Relaxed structures from a DFT study of these cases:
- bis(ethylcyclopentadienyl)ruthenium adsorbed on a full inhibitor layer of pivalic acid (bound by tBuCOOH → C5H9O2* + ½ H2; 3.4 per nm²) on bare Cu(111)
- the reaction Ru(EtCp)2 → C14H17Ru* + H* (by C-H scission; Ru(EtCp)2 = bis(ethylcyclopentadienyl)ruthenium) at a full inhibitor layer of pivalic acid (bound by tBuCOOH → C5H9O2* + ½ H2; 3.4 per nm²) on bare Cu(111)
- bis(ethylcyclopentadienyl)ruthenium adsorbed on a full inhibitor layer of pivalic acid (bound by tBuCOOH → C5H9O2* + ½ H2; 3.4 per nm²), less one molecule per cell, on bare Cu(111)
- the reaction Ru(EtCp)2 → C14H17Ru* + H* (by C-H scission; Ru(EtCp)2 = bis(ethylcyclopentadienyl)ruthenium) at a full inhibitor layer of pivalic acid (bound by tBuCOOH → C5H9O2* + ½ H2; 3.4 per nm²), less one molecule per cell, on bare Cu(111)

They can include metastable forms and reference structures, such as a clean host or a free molecule. Learned potentials proposed many of the starting structures, and made any amorphous part.

A slab (C39Cu108H63O10Ru), relaxed in r2SCAN+rVV10 with the first 54 atoms held:
221
Lattice="13.0813 0 0 -6.5407 11.3288 0 0 0 32.5" pbc="T T F"
Cu 2.907 0 6
Cu 7.267 0 6
Cu 11.628 0 6
Cu 0.727 1.259 6
Cu 5.087 1.259 6
Cu 9.448 1.259 6
Cu -1.454 2.518 6
Cu 2.907 2.518 6
Cu 7.267 2.518 6
Cu 0.727 3.776 6
Cu 5.087 3.776 6
Cu 9.448 3.776 6
Cu -1.454 5.035 6
Cu 2.907 5.035 6
Cu 7.267 5.035 6
Cu -3.634 6.294 6
Cu 0.727 6.294 6
Cu 5.087 6.294 6
Cu -1.454 7.553 6
Cu 2.907 7.553 6
Cu 7.267 7.553 6
Cu -3.634 8.811 6
Cu 0.727 8.811 6
Cu 5.087 8.811 6
Cu -5.814 10.07 6
Cu -1.453 10.07 6
Cu 2.907 10.07 6
Cu 1.454 0 8.056
Cu 5.814 0 8.056
Cu 10.174 0 8.056
Cu -0.727 1.259 8.056
Cu 3.634 1.259 8.056
Cu 7.994 1.259 8.056
Cu 1.454 2.518 8.056
Cu 5.814 2.518 8.056
Cu 10.174 2.518 8.056
Cu -0.727 3.776 8.056
Cu 3.634 3.776 8.056
Cu 7.994 3.776 8.056
Cu -2.907 5.035 8.056
Cu 1.454 5.035 8.056
Cu 5.814 5.035 8.056
Cu -0.727 6.294 8.056
Cu 3.634 6.294 8.056
Cu 7.994 6.294 8.056
Cu -2.907 7.553 8.056
Cu 1.454 7.553 8.056
Cu 5.814 7.553 8.056
Cu -5.087 8.811 8.056
Cu -0.727 8.811 8.056
Cu 3.634 8.811 8.056
Cu -2.907 10.07 8.056
Cu 1.454 10.07 8.056
Cu 5.814 10.07 8.056
Cu 4.374 0.009 10.124
Cu 8.735 0.023 10.114
Cu 2.156 1.243 10.122
Cu 6.531 1.26 10.119
Cu 10.885 1.259 10.093
Cu -0.034 2.499 10.14
Cu 4.34 2.476 10.126
Cu 8.718 2.489 10.095
Cu 2.176 3.727 10.105
Cu 6.514 3.756 10.087
Cu 10.881 3.771 10.134
Cu -0.028 5.023 10.093
Cu 4.365 5.031 10.085
Cu 8.719 5.026 10.067
Cu 2.153 6.275 10.078
Cu 4.357 7.524 10.069
Cu 8.685 7.541 10.12
Cu -2.176 8.775 10.11
Cu 2.16 8.801 10.085
Cu 6.548 8.776 10.086
Cu 0.01 10.035 10.097
Cu -4.346 10.073 10.091
Cu 4.348 10.055 10.051
Cu 6.531 11.324 10.082
Cu -2.168 6.295 10.151
Cu 6.533 6.281 10.157
Cu -0.017 7.538 10.154
Cu 2.888 5.019 12.039
Cu 5.066 8.826 12.031
Cu 7.293 2.488 12.149
Cu 0.696 3.725 12.092
Cu 5.035 3.774 12.069
Cu 9.384 3.775 12.144
Cu 7.261 5.008 12.13
Cu 0.714 6.276 12.115
Cu 9.409 6.305 12.096
Cu 2.916 7.534 12.061
Cu -3.64 8.809 12.106
Cu 7.267 10.041 12.059
Cu -1.425 10.06 12.084
Cu 2.916 10.05 12.083
Cu -3.592 11.28 12.13
Cu 0.779 11.295 12.087
Cu 5.052 11.266 12.062
Cu 0.624 1.22 12.16
Cu 2.864 2.456 12.2
Cu 11.529 2.477 12.197
Cu -1.548 5.006 12.178
Cu 5.059 6.283 12.171
Cu 0.78 8.796 12.192
Cu 5.183 1.223 12.251
Cu 9.489 1.232 12.332
Cu 7.257 7.543 12.279
Cu -1.474 7.564 12.287
H 7.964 3.766 13.076
O 0.855 5.014 13.74
O 2.828 1.168 13.906
O 4.469 3.655 13.96
C 10.614 1.556 14.106
O 4.744 6.737 14.089
O 0.641 0.815 14.153
O 5.75 1.839 14.178
H 11.594 2.053 14.224
O -1.327 4.814 14.177
O 6.77 7.679 14.226
O 0.979 8.465 14.155
H 10.837 0.509 14.337
O -1.158 7.799 14.267
C 1.817 0.771 14.589
C 5.25 2.909 14.628
C -0.14 4.875 14.552
C 5.612 7.443 14.681
H 4.035 9.55 14.728
H 6.526 5.127 14.85
C -0.122 8.322 14.767
H -3.25 9.918 14.77
H -4.966 9.517 14.917
H 5.733 10.043 14.883
H -1.367 10.546 14.936
H 8.624 1.931 14.958
H 0.363 10.843 15.067
C 9.672 2.13 15.198
H 9.793 3.217 15.21
H 7.728 3.948 15.392
C 4.888 9.603 15.418
C -4.112 9.957 15.438
H 1.844 3.343 15.51
C -0.512 10.477 15.61
H 0.285 2.541 15.72
C 6.808 4.461 15.665
H 2.137 5.689 15.722
H 3.114 7.631 15.847
C 2.123 0.065 15.903
H 4.128 0.876 15.892
C 5.197 8.191 15.947
C 5.68 3.46 15.989
C 0.239 4.705 16.004
H 4.17 4.991 15.97
C 0.922 3.339 16.095
C -0.261 9.044 16.112
H 4.605 10.258 16.244
H 0.85 6.752 16.27
H -3.895 9.343 16.311
H 6.92 1.759 16.383
C 1.269 5.759 16.372
H -2.24 8.169 16.351
H 1.85 9.46 16.394
H 6.571 11.082 16.429
C 9.97 1.509 16.546
H 7.009 5.074 16.547
H -0.69 11.129 16.461
C 3.32 0.696 16.59
C 4.53 4.214 16.638
C 3.92 7.667 16.575
H 7.263 8.476 16.583
H -1.739 4.055 16.657
H -1.454 5.779 16.794
C 0.968 0.038 16.889
H 8.118 0.344 16.945
C 6.225 2.395 16.918
H 3.699 3.552 16.878
C -0.985 4.801 16.896
H 3.032 1.644 17.045
H -1.013 2.109 17.02
H 4.055 6.681 17.009
C 6.306 8.176 16.994
C -1.409 8.508 16.962
C 0.995 9.113 16.968
H 1.171 3.138 17.141
C 9.124 0.585 17.233
C 11.208 1.52 17.266
H 5.436 1.779 17.346
H 3.677 0.042 17.389
H 0.839 1.008 17.363
H 1.59 5.623 17.409
H 6.41 7.17 17.409
H 1.246 8.163 17.433
H 3.632 8.35 17.377
H 4.88 4.668 17.57
H -1.064 7.67 17.57
H -1.759 9.283 17.649
H 6.769 2.862 17.734
H -5.343 10.646 17.678
H 6.042 8.85 17.813
H 0.809 9.825 17.776
H -0.684 4.655 17.936
C 9.835 0.002 18.325
C 11.14 0.582 18.341
H 7.969 4.52 18.431
Ru 9.685 2.129 18.699
H 11.934 0.357 19.038
H -2.536 4.926 19.029
H 2.916 10.585 19.008
C 8.54 3.955 19.151
C 9.912 4.173 19.468
H 7.065 2.472 19.962
C 8.065 2.878 19.959
H -0.661 3.418 20.417
C 10.306 3.231 20.469
C 9.153 2.435 20.772
C -1.442 3.161 21.139
H 9.121 1.627 21.49
H 11.833 2.133 21.456
H -1.53 5.134 22.041
C -1.36 4.1 22.345
H -0.382 4.042 22.825
H -2.12 3.844 23.086

A slab (C25Cu108H45O10), relaxed in r2SCAN+rVV10 with the first 54 atoms held:
188
Lattice="13.0813 0 0 -6.5407 11.3288 0 0 0 25" pbc="T T F"
Cu 2.907 0 6
Cu 7.267 0 6
Cu 11.628 0 6
Cu 0.727 1.259 6
Cu 5.087 1.259 6
Cu 9.448 1.259 6
Cu -1.454 2.518 6
Cu 2.907 2.518 6
Cu 7.267 2.518 6
Cu 0.727 3.776 6
Cu 5.087 3.776 6
Cu 9.448 3.776 6
Cu -1.454 5.035 6
Cu 2.907 5.035 6
Cu 7.267 5.035 6
Cu -3.634 6.294 6
Cu 0.727 6.294 6
Cu 5.087 6.294 6
Cu -1.454 7.553 6
Cu 2.907 7.553 6
Cu 7.267 7.553 6
Cu -3.634 8.811 6
Cu 0.727 8.811 6
Cu 5.087 8.811 6
Cu -5.814 10.07 6
Cu -1.453 10.07 6
Cu 2.907 10.07 6
Cu 1.454 0 8.056
Cu 5.814 0 8.056
Cu 10.174 0 8.056
Cu -0.727 1.259 8.056
Cu 3.634 1.259 8.056
Cu 7.994 1.259 8.056
Cu 1.454 2.518 8.056
Cu 5.814 2.518 8.056
Cu 10.174 2.518 8.056
Cu -0.727 3.776 8.056
Cu 3.634 3.776 8.056
Cu 7.994 3.776 8.056
Cu -2.907 5.035 8.056
Cu 1.454 5.035 8.056
Cu 5.814 5.035 8.056
Cu -0.727 6.294 8.056
Cu 3.634 6.294 8.056
Cu 7.994 6.294 8.056
Cu -2.907 7.553 8.056
Cu 1.454 7.553 8.056
Cu 5.814 7.553 8.056
Cu -5.087 8.811 8.056
Cu -0.727 8.811 8.056
Cu 3.634 8.811 8.056
Cu -2.907 10.07 8.056
Cu 1.454 10.07 8.056
Cu 5.814 10.07 8.056
Cu 0 0.011 10.1
Cu 2.163 1.26 10.131
Cu 6.53 1.255 10.089
Cu 10.892 1.253 10.069
Cu 0.002 2.516 10.131
Cu 8.696 2.499 10.09
Cu 2.167 3.741 10.131
Cu 6.525 3.745 10.124
Cu 10.895 3.784 10.085
Cu -0.022 5.02 10.119
Cu 4.39 5.011 10.141
Cu 8.714 5.025 10.077
Cu -2.169 6.302 10.15
Cu 2.16 6.263 10.096
Cu 6.523 6.296 10.131
Cu 4.361 7.518 10.08
Cu 8.685 7.54 10.117
Cu -2.177 8.77 10.107
Cu 2.171 8.789 10.084
Cu 6.545 8.786 10.09
Cu -0.002 10.024 10.091
Cu -4.366 10.057 10.072
Cu 4.357 10.056 10.058
Cu -2.186 11.318 10.067
Cu 2.166 11.313 10.074
Cu 4.331 2.525 10.163
Cu -0.013 7.523 10.165
Cu 5.063 8.844 12.039
Cu 5.08 1.194 12.093
Cu 9.454 1.212 12.099
Cu 11.559 2.487 12.082
Cu 9.402 3.747 12.079
Cu 2.932 4.994 12.077
Cu 7.286 5.032 12.076
Cu 9.404 6.296 12.109
Cu 2.924 7.521 12.072
Cu -3.647 8.804 12.1
Cu 0.789 8.778 12.148
Cu -1.468 10.07 12.077
Cu 2.922 10.067 12.088
Cu 7.265 10.07 12.078
Cu -3.629 11.273 12.076
Cu 0.729 11.278 12.075
Cu 5.05 11.307 12.098
Cu 0.649 1.243 12.201
Cu 7.281 2.427 12.163
Cu 0.692 3.765 12.175
Cu -1.555 5.008 12.155
Cu 0.743 6.248 12.173
Cu 5.079 6.275 12.194
Cu 2.884 2.475 12.262
Cu 5.113 3.727 12.263
Cu -1.464 7.584 12.318
Cu 7.264 7.563 12.262
O 0.695 4.999 13.929
O 7.394 2.505 14.117
O -1.529 4.96 14.133
O 4.83 6.784 14.094
O 0.99 8.739 14.105
O 0.658 1.222 14.178
O 2.735 2.064 14.205
O 5.567 3.799 14.202
O 6.754 7.929 14.168
O -1.17 8.174 14.283
C -0.382 5.02 14.631
C 1.777 1.428 14.733
C 6.609 3.301 14.712
C 5.634 7.581 14.654
C -0.116 8.72 14.724
H 6.908 0.014 14.839
H 4.013 9.707 14.826
H -3.318 10.595 14.838
H -1.373 11.005 14.806
H -5.014 10.148 15.052
H 5.696 10.207 15.07
H 8.853 4.65 15.191
H 7.466 5.752 15.193
C -0.478 10.983 15.432
C 4.847 9.704 15.537
C -4.15 10.598 15.547
C 7.984 4.981 15.767
H 3.123 7.642 15.816
C 2.054 0.689 16.047
C 5.193 8.261 15.95
C -0.185 9.579 15.994
H 4.083 1.452 16.133
C 7.054 3.794 16.09
C -0.245 5.063 16.143
H 1.85 5.608 16.095
H 1.953 9.964 16.067
H 8.678 2.356 16.246
H -0.668 2.923 16.237
H 1.057 3.336 16.186
H 0.764 6.988 16.184
H 5.915 0.348 16.261
H 5.281 4.996 16.346
H -1.924 6.432 16.345
H -0.068 0.388 16.424
H -2.187 8.856 16.414
H -3.877 9.975 16.399
H 4.539 10.275 16.418
C 0.919 5.969 16.532
C 3.946 7.607 16.529
C 0.084 3.635 16.58
H -2.328 4.742 16.633
H 7.242 8.666 16.557
H 8.343 5.431 16.696
C 1.147 9.665 16.735
C 3.228 1.316 16.79
C 7.847 2.73 16.845
C -1.561 5.501 16.78
H 4.123 6.566 16.797
C 5.859 4.265 16.908
C -1.276 9.11 16.949
C 0.848 0.574 16.979
C 6.329 8.246 16.973
H 7.215 1.884 17.119
H 2.949 2.298 17.181
H 5.198 3.431 17.152
H 1.413 8.717 17.2
H 6.537 7.225 17.299
H 3.648 8.145 17.432
H -0.949 8.227 17.499
H 1.058 10.413 17.528
H 3.516 0.684 17.634
H 0.719 1.469 17.582
H 1.024 5.99 17.621
H 0.124 3.601 17.672
H -1.497 9.896 17.676
H -5.53 11.066 17.663
H 8.245 3.163 17.766
H 6.201 4.716 17.843
H 6.038 8.83 17.849
H -1.416 5.641 17.855

A slab (C39Cu108H63O10Ru), relaxed in r2SCAN+rVV10 with the first 54 atoms held:
221
Lattice="13.0813 0 0 -6.5407 11.3288 0 0 0 32.5" pbc="T T F"
Cu 2.907 0 6
Cu 7.267 0 6
Cu 11.628 0 6
Cu 0.727 1.259 6
Cu 5.087 1.259 6
Cu 9.448 1.259 6
Cu -1.454 2.518 6
Cu 2.907 2.518 6
Cu 7.267 2.518 6
Cu 0.727 3.776 6
Cu 5.087 3.776 6
Cu 9.448 3.776 6
Cu -1.454 5.035 6
Cu 2.907 5.035 6
Cu 7.267 5.035 6
Cu -3.634 6.294 6
Cu 0.727 6.294 6
Cu 5.087 6.294 6
Cu -1.454 7.553 6
Cu 2.907 7.553 6
Cu 7.267 7.553 6
Cu -3.634 8.811 6
Cu 0.727 8.811 6
Cu 5.087 8.811 6
Cu -5.814 10.07 6
Cu -1.453 10.07 6
Cu 2.907 10.07 6
Cu 1.454 0 8.056
Cu 5.814 0 8.056
Cu 10.174 0 8.056
Cu -0.727 1.259 8.056
Cu 3.634 1.259 8.056
Cu 7.994 1.259 8.056
Cu 1.454 2.518 8.056
Cu 5.814 2.518 8.056
Cu 10.174 2.518 8.056
Cu -0.727 3.776 8.056
Cu 3.634 3.776 8.056
Cu 7.994 3.776 8.056
Cu -2.907 5.035 8.056
Cu 1.454 5.035 8.056
Cu 5.814 5.035 8.056
Cu -0.727 6.294 8.056
Cu 3.634 6.294 8.056
Cu 7.994 6.294 8.056
Cu -2.907 7.553 8.056
Cu 1.454 7.553 8.056
Cu 5.814 7.553 8.056
Cu -5.087 8.811 8.056
Cu -0.727 8.811 8.056
Cu 3.634 8.811 8.056
Cu -2.907 10.07 8.056
Cu 1.454 10.07 8.056
Cu 5.814 10.07 8.056
Cu 2.178 1.224 10.137
Cu 10.906 1.24 10.064
Cu 6.507 1.252 10.119
Cu 0.027 2.484 10.133
Cu 4.357 2.479 10.119
Cu 8.7 2.53 10.097
Cu 6.529 3.735 10.1
Cu 2.171 3.76 10.097
Cu 10.89 3.769 10.077
Cu -0.009 5.014 10.107
Cu 4.347 5.012 10.078
Cu 8.717 5.024 10.09
Cu -2.188 6.286 10.082
Cu 2.167 6.266 10.086
Cu 6.525 6.281 10.061
Cu 0.007 7.546 10.123
Cu 8.722 7.537 10.085
Cu 4.356 7.556 10.091
Cu -2.17 8.841 10.118
Cu 2.137 8.791 10.103
Cu 6.534 8.82 10.095
Cu -4.375 10.07 10.106
Cu 4.354 10.058 10.078
Cu -6.528 11.323 10.126
Cu 2.147 11.317 10.058
Cu -0.028 10.043 10.156
Cu -2.17 11.325 10.242
Cu 9.447 1.248 12.017
Cu 2.854 10.042 12.034
Cu 7.24 0.009 12.08
Cu 11.586 0.061 12.074
Cu -1.452 2.517 12.072
Cu 2.883 2.527 12.102
Cu 9.446 3.714 12.143
Cu 5.056 3.796 12.109
Cu -1.43 5.021 12.098
Cu 2.911 5.021 12.124
Cu 7.206 5.015 12.057
Cu 0.732 6.271 12.146
Cu 5.064 6.27 12.103
Cu 9.408 6.322 12.105
Cu -1.465 7.547 12.077
Cu 2.889 7.516 12.082
Cu 7.235 7.502 12.067
Cu 5.042 8.731 12.137
Cu -3.632 8.779 12.07
Cu 7.283 2.493 12.167
Cu 0.726 3.772 12.171
Cu 7.271 9.996 12.163
Cu -3.654 11.295 12.202
Cu 0.728 1.257 12.27
Cu 0.704 8.786 12.28
Cu 5.053 1.323 12.352
Cu -1.451 10.08 12.366
O 9.815 5.042 13.626
O 5.575 10.156 13.561
H 3.167 11.081 13.621
O -4.115 10.622 14.05
O 7.453 2.039 14.127
H -1.898 7.162 14.112
H 7.975 6.605 14.161
O 0.855 0.856 14.273
H 11.412 1.369 14.253
O 5.23 2.101 14.331
O 0.588 8.936 14.28
O -1.195 10.264 14.409
H 2.879 9.531 14.496
H 4.442 6.558 14.561
H -4.387 8.166 14.559
C 3.04 10.601 14.616
H -0.606 4.676 14.657
H 7.435 4.652 14.715
C 0.462 4.809 14.745
C 1.681 0.038 14.762
C 6.393 2.318 14.774
H 1.178 2.693 14.841
H 0.768 7.039 14.85
C 1.41 3.744 14.882
H 5.686 4.81 14.912
C 9.985 5.106 14.939
C 1.177 6.043 14.893
C -0.241 9.635 14.939
C 5.383 10.071 14.876
C 8.447 7.182 14.963
H 2.138 11.049 15.013
C 2.697 4.326 15.108
C 2.56 5.749 15.136
H 3.272 7.74 15.079
H 3.619 3.771 15.174
C -2.124 7.258 15.188
C 11.029 1.139 15.256
C 3.663 6.748 15.316
H 10.071 1.648 15.354
C 6.617 4.579 15.434
H -2.267 8.316 15.377
C 4.27 10.964 15.441
C -3.395 6.477 15.547
O 5.983 9.257 15.546
O 10.478 4.197 15.575
H -1.26 6.883 15.739
H 7.678 7.346 15.716
H 3.991 0.492 15.857
H 11.72 1.572 15.973
H 8.747 2.886 16.036
C 6.59 3.169 16.046
H 7.666 0.308 16.198
H 2.977 1.895 16.214
H 6.768 5.323 16.216
H -3.726 9.378 16.207
C 1.905 0.013 16.277
H 2.054 9.035 16.344
H 5.949 0.496 16.495
C 3.17 0.854 16.474
C 0.005 9.761 16.473
C 7.926 2.928 16.741
H 4.505 3.353 16.731
Ru 1.301 4.885 16.747
C 4.296 6.756 16.702
H 5.184 7.39 16.713
H 0.602 1.685 16.757
H 0.893 7.823 16.846
H -5.384 9.386 16.802
C -4.442 9.926 16.807
C 0.285 11.236 16.751
H 12.941 0.079 16.888
C 1.155 8.877 16.924
C 4.013 10.639 16.915
C 0.765 0.648 17.043
H 4.57 5.746 17.002
H -2.064 10.015 17.047
C 5.494 3.099 17.099
C -3.517 6.373 17.067
H 3.919 9.567 17.076
H 3.092 11.128 17.237
H 7.915 2.022 17.341
H 8.645 5.857 17.345
H -1.464 8.38 17.341
C -1.204 9.434 17.346
H 8.122 3.759 17.423
H 3.583 7.133 17.437
H 3.458 0.822 17.53
H -2.682 5.817 17.489
H -3.551 7.371 17.506
H 5.442 2.118 17.569
H 4.814 10.995 17.558
H 7.033 0.034 17.817
H -4.074 9.979 17.835
H -1.133 3.847 17.888
H 5.747 3.818 17.882
H 1.381 9.095 17.972
H 1 0.606 18.11
H -0.701 6.504 18.091
C -0.211 4.319 18.197
C 0.021 5.727 18.281
H -0.956 9.706 18.376
H 1.174 2.607 18.606
C 1.008 3.668 18.552
C 1.377 5.929 18.68
H 1.851 6.882 18.85
C 1.993 4.655 18.854
H 3.703 3.424 19.082
H 4.048 5.145 19.118
C 3.335 4.386 19.446
C 3.269 4.368 20.976
H 2.578 3.599 21.326
H 4.252 4.166 21.405
H 2.92 5.327 21.361

A slab (C34Cu108H54O8Ru), relaxed in r2SCAN+rVV10 with the first 54 atoms held:
205
Lattice="13.0813 0 0 -6.5407 11.3288 0 0 0 30" pbc="T T F"
Cu 2.907 0 6
Cu 7.267 0 6
Cu 11.628 0 6
Cu 0.727 1.259 6
Cu 5.087 1.259 6
Cu 9.448 1.259 6
Cu -1.454 2.518 6
Cu 2.907 2.518 6
Cu 7.267 2.518 6
Cu 0.727 3.776 6
Cu 5.087 3.776 6
Cu 9.448 3.776 6
Cu -1.454 5.035 6
Cu 2.907 5.035 6
Cu 7.267 5.035 6
Cu -3.634 6.294 6
Cu 0.727 6.294 6
Cu 5.087 6.294 6
Cu -1.454 7.553 6
Cu 2.907 7.553 6
Cu 7.267 7.553 6
Cu -3.634 8.811 6
Cu 0.727 8.811 6
Cu 5.087 8.811 6
Cu -5.814 10.07 6
Cu -1.453 10.07 6
Cu 2.907 10.07 6
Cu 1.454 0 8.056
Cu 5.814 0 8.056
Cu 10.174 0 8.056
Cu -0.727 1.259 8.056
Cu 3.634 1.259 8.056
Cu 7.994 1.259 8.056
Cu 1.454 2.518 8.056
Cu 5.814 2.518 8.056
Cu 10.174 2.518 8.056
Cu -0.727 3.776 8.056
Cu 3.634 3.776 8.056
Cu 7.994 3.776 8.056
Cu -2.907 5.035 8.056
Cu 1.454 5.035 8.056
Cu 5.814 5.035 8.056
Cu -0.727 6.294 8.056
Cu 3.634 6.294 8.056
Cu 7.994 6.294 8.056
Cu -2.907 7.553 8.056
Cu 1.454 7.553 8.056
Cu 5.814 7.553 8.056
Cu -5.087 8.811 8.056
Cu -0.727 8.811 8.056
Cu 3.634 8.811 8.056
Cu -2.907 10.07 8.056
Cu 1.454 10.07 8.056
Cu 5.814 10.07 8.056
Cu 0.008 0.014 10.116
Cu 4.372 0.008 10.143
Cu 6.517 1.244 10.1
Cu 2.161 1.267 10.129
Cu 10.912 1.263 10.112
Cu 8.704 2.496 10.091
Cu 6.51 3.748 10.117
Cu 10.901 3.744 10.091
Cu 0.002 5.002 10.1
Cu 4.36 5.002 10.114
Cu 8.715 5.016 10.069
Cu -2.181 6.301 10.102
Cu 2.175 6.274 10.075
Cu 6.53 6.276 10.084
Cu -0.022 7.533 10.086
Cu 4.359 7.541 10.086
Cu 8.71 7.541 10.076
Cu -2.178 8.802 10.121
Cu 2.182 8.795 10.067
Cu 6.527 8.804 10.09
Cu -4.367 10.067 10.076
Cu -0.028 10.054 10.091
Cu 4.364 10.056 10.081
Cu 2.177 11.311 10.069
Cu -0.008 2.503 10.187
Cu 4.336 2.506 10.18
Cu 2.158 3.741 10.161
Cu 0.775 8.781 12.046
Cu 9.429 1.204 12.1
Cu 7.307 2.477 12.117
Cu 9.409 3.766 12.096
Cu -1.502 5.027 12.061
Cu 7.27 5.037 12.092
Cu 2.897 5.062 12.107
Cu 0.747 6.29 12.086
Cu 5.084 6.319 12.118
Cu 9.419 6.269 12.094
Cu 2.912 7.538 12.107
Cu 7.242 7.531 12.11
Cu -3.678 8.786 12.087
Cu 2.912 10.037 12.108
Cu 7.248 10.017 12.112
Cu -3.647 11.279 12.076
Cu 0.765 11.271 12.074
Cu 5.052 11.276 12.107
Cu 0.687 1.189 12.234
Cu 5.122 1.26 12.23
Cu 2.88 2.499 12.244
Cu 11.555 2.48 12.221
Cu 0.692 3.803 12.229
Cu 5.064 3.834 12.22
Cu -1.472 7.51 12.193
Cu 5.076 8.8 12.156
Cu -1.478 10.057 12.177
O 6.155 1.709 14.018
O -0.762 7.723 14.065
O -1.167 9.921 14.119
O 0.902 1.042 14.203
O 2.864 2.128 14.188
O -1.578 2.792 14.168
O 5.358 3.79 14.197
O 0.311 4.003 14.152
H 8.928 6.623 14.408
H -4.109 8.388 14.419
C 6.022 2.817 14.639
C -0.673 8.866 14.605
C 1.976 1.427 14.748
C -0.704 3.514 14.727
H 8.617 3.536 14.725
H 1.942 9.39 14.653
H 3.413 7.241 14.812
H 7.562 4.928 15.026
H 0.985 10.849 14.962
C -4.029 7.5 15.056
C 4.372 7.66 15.084
H 4.006 9.88 15.132
H -2.896 10.786 15.091
H 5.645 5.838 15.239
H -4.562 10.214 15.248
C 5.567 6.91 15.329
C 4.678 9.047 15.262
H -2.712 5.011 15.446
H -1.244 5.985 15.435
C 1.347 9.921 15.404
C 7.963 4.014 15.464
H -3.017 7.47 15.458
H 1.141 7.12 15.553
C 6.048 9.144 15.636
H 8.211 1.381 15.731
C 6.61 7.826 15.701
H 6.568 10.061 15.847
C -3.762 10.753 15.752
C 6.847 3.058 15.912
C 0.18 9.036 15.86
C -1.796 5.231 15.993
C 2.309 0.836 16.125
H 4.343 1.546 16.173
C -0.963 3.953 16.168
C 8.004 7.519 16.16
H 8.572 4.276 16.332
H 0.902 5.044 16.345
H 1.997 10.15 16.253
C 7.501 1.795 16.447
H 10.385 2.673 16.4
C 0.73 7.716 16.369
H 0.182 0.571 16.5
H 5.323 4.459 16.633
H -1.053 10.67 16.588
H 6.763 1.03 16.685
H 8.009 6.56 16.684
H -3.484 10.205 16.655
C 3.448 1.589 16.792
H 3.196 2.639 16.947
C 11.299 2.922 16.937
H 0.987 3.402 16.948
C 0.347 4.279 16.88
H -0.037 7.125 16.868
H 8.28 8.275 16.901
C 6.021 3.72 17.02
H -2.069 5.637 16.973
C -0.632 9.734 16.951
C 1.102 0.728 17.06
H 11.855 2.001 17.094
H 1.535 7.915 17.077
Ru 5.024 7.973 17.156
H -1.452 9.096 17.291
H 8.046 2.042 17.362
H 4.006 11.144 17.373
H 5.457 2.976 17.581
H 0.981 1.621 17.671
H 6.697 4.223 17.718
H -5.302 11.211 17.74
H 3.673 1.137 17.763
H 0.01 9.946 17.81
H 11.031 3.327 17.917
H 0.14 4.633 17.895
C 3.783 11.285 18.433
H 9.652 0.81 18.533
H 2.216 9.806 18.524
H 2.591 7.14 18.627
H 4.739 5.533 18.743
C 4.747 6.608 18.839
C 3.611 7.464 18.766
H 11.259 0.215 18.934
C 4.042 8.819 18.937
C 3.164 10.026 19.023
C 5.897 7.425 19.063
C 5.463 8.785 19.123
H 6.915 7.079 19.159
H 6.101 9.642 19.28
H 2.916 10.203 20.078
